Relaxed structures: P-3m1 Pd3P2S8(0001) on Fm-3m CaF2(111)

1 cell of Pd3P2S8(0001) on 3 of CaF2(111), with [2-1-10] along [1-21]; the film is strained by −3.2% and −3.2% in the plane and +2.6% along its normal. The learned potential PET-MAD placed the film on the substrate, for up to three pairs of terminations. DFT then relaxed up to 6 Å on each side of the interface, with the rest of the substrate held and the rest of the film rigid, and the same atoms of each slab alone.

The interface (18 Ca, 36 F, 6 P, 9 Pd and 24 S atoms), relaxed in r2SCAN+rVV10:
93
Lattice="0 6.6465 0 -5.7561 -3.3233 0 0 0 57.6" pbc="T T F"
F -5.752 -3.321 6.91
F -3.833 0.002 6.91
F -1.914 3.325 6.91
Ca -5.754 1.106 7.718
Ca -1.917 1.106 7.718
Ca -3.835 4.429 7.718
F -5.752 -1.108 8.509
F -3.833 2.216 8.509
F -1.914 5.539 8.509
F -1.918 1.107 10.051
F -3.837 4.431 10.051
F 0 4.43 10.051
Ca -1.922 -1.108 10.835
Ca -3.841 2.215 10.835
Ca -0.004 2.215 10.835
F -3.837 -0.002 11.624
F -1.919 3.322 11.624
F 0 6.645 11.624
F -1.919 -1.108 13.195
F -3.837 2.216 13.195
F 0 2.215 13.195
Ca -3.837 0 13.978
Ca 0 0 13.978
Ca -1.919 3.323 13.978
F -3.837 -2.216 14.761
F -1.919 1.108 14.761
F 0 4.431 14.761
F -3.837 0 16.328
F 0 0 16.328
F -1.919 3.323 16.328
Ca -3.837 -2.216 17.111
Ca -1.919 1.108 17.111
Ca 0 4.431 17.111
F -1.919 -1.108 17.895
F -3.837 2.216 17.895
F 0 2.215 17.895
F -3.837 -2.215 19.46
F -1.919 1.108 19.459
F 0 4.432 19.459
Ca -1.919 -1.107 20.244
Ca -3.837 2.217 20.244
Ca 0 2.216 20.244
F -3.837 0.002 21.031
F -0.001 0 21.031
F -1.918 3.324 21.031
F -1.918 -1.106 22.574
F -3.837 2.216 22.574
F 0 2.217 22.573
Ca -3.837 0.007 23.364
Ca -0.005 -0.002 23.364
Ca -1.913 3.321 23.365
F -3.837 -2.214 24.135
F -1.919 1.109 24.157
F 0 4.432 24.157
S -3.733 4.304 27.052
P -3.723 4.295 28.95
S -4.633 -0.775 30.035
S -4.631 2.715 30.032
S -1.899 4.294 30.029
Pd -5.636 -2.354 31.444
Pd -2.763 -0.694 31.443
Pd -2.762 2.634 31.442
S -3.628 0.971 32.847
S -0.889 2.551 32.849
S -0.889 6.034 32.849
P -1.802 0.969 33.917
S -3.72 4.3 34.498
S -1.803 0.971 35.825
P -3.72 4.296 36.406
S -4.631 -0.771 37.474
S -4.636 2.717 37.471
S -1.895 4.292 37.472
Pd -5.639 -2.353 38.884
Pd -2.762 -0.691 38.883
Pd -2.76 2.632 38.883
S -3.625 0.976 40.294
S -0.886 2.546 40.295
S -0.896 6.033 40.293
P -1.802 0.969 41.364
S -3.72 4.3 41.945
S -1.803 0.971 43.272
P -3.72 4.296 43.853
S -4.635 -0.767 44.917
S -4.637 2.711 44.918
S -1.892 4.294 44.919
Pd -5.639 -2.349 46.316
Pd -2.762 -0.689 46.316
Pd -2.764 2.633 46.317
S -3.629 0.971 47.719
S -0.89 2.554 47.721
S -0.888 6.039 47.717
P -1.803 0.974 48.797
S -1.809 0.969 50.695

The strained slab of P-3m1 Pd3P2S8(0001) alone (6 P, 9 Pd and 24 S atoms), relaxed in r2SCAN+rVV10:
39
Lattice="0 6.6465 0 -5.7561 -3.3233 0 0 0 38.4" pbc="T T F"
S -3.725 4.292 7.379
P -3.722 4.292 9.27
S -4.632 -0.778 10.355
S -4.631 2.713 10.355
S -1.9 4.292 10.353
Pd -5.635 -2.356 11.764
Pd -2.763 -0.697 11.762
Pd -2.762 2.633 11.763
S -3.628 0.968 13.167
S -0.888 2.549 13.168
S -0.888 6.031 13.167
P -1.801 0.966 14.234
S -3.719 4.296 14.815
S -1.802 0.967 16.142
P -3.718 4.292 16.723
S -4.63 -0.775 17.791
S -4.635 2.713 17.788
S -1.894 4.288 17.79
Pd -5.638 -2.357 19.201
Pd -2.761 -0.694 19.2
Pd -2.759 2.628 19.2
S -3.624 0.972 20.611
S -0.885 2.542 20.612
S -0.895 6.029 20.61
P -1.801 0.966 21.682
S -3.719 4.296 22.262
S -1.802 0.967 23.589
P -3.718 4.292 24.17
S -4.633 -0.77 25.234
S -4.636 2.708 25.235
S -1.891 4.29 25.236
Pd -5.638 -2.353 26.633
Pd -2.76 -0.693 26.633
Pd -2.763 2.629 26.634
S -3.628 0.967 28.036
S -0.889 2.55 28.038
S -0.887 6.035 28.034
P -1.802 0.97 29.114
S -1.808 0.965 31.012
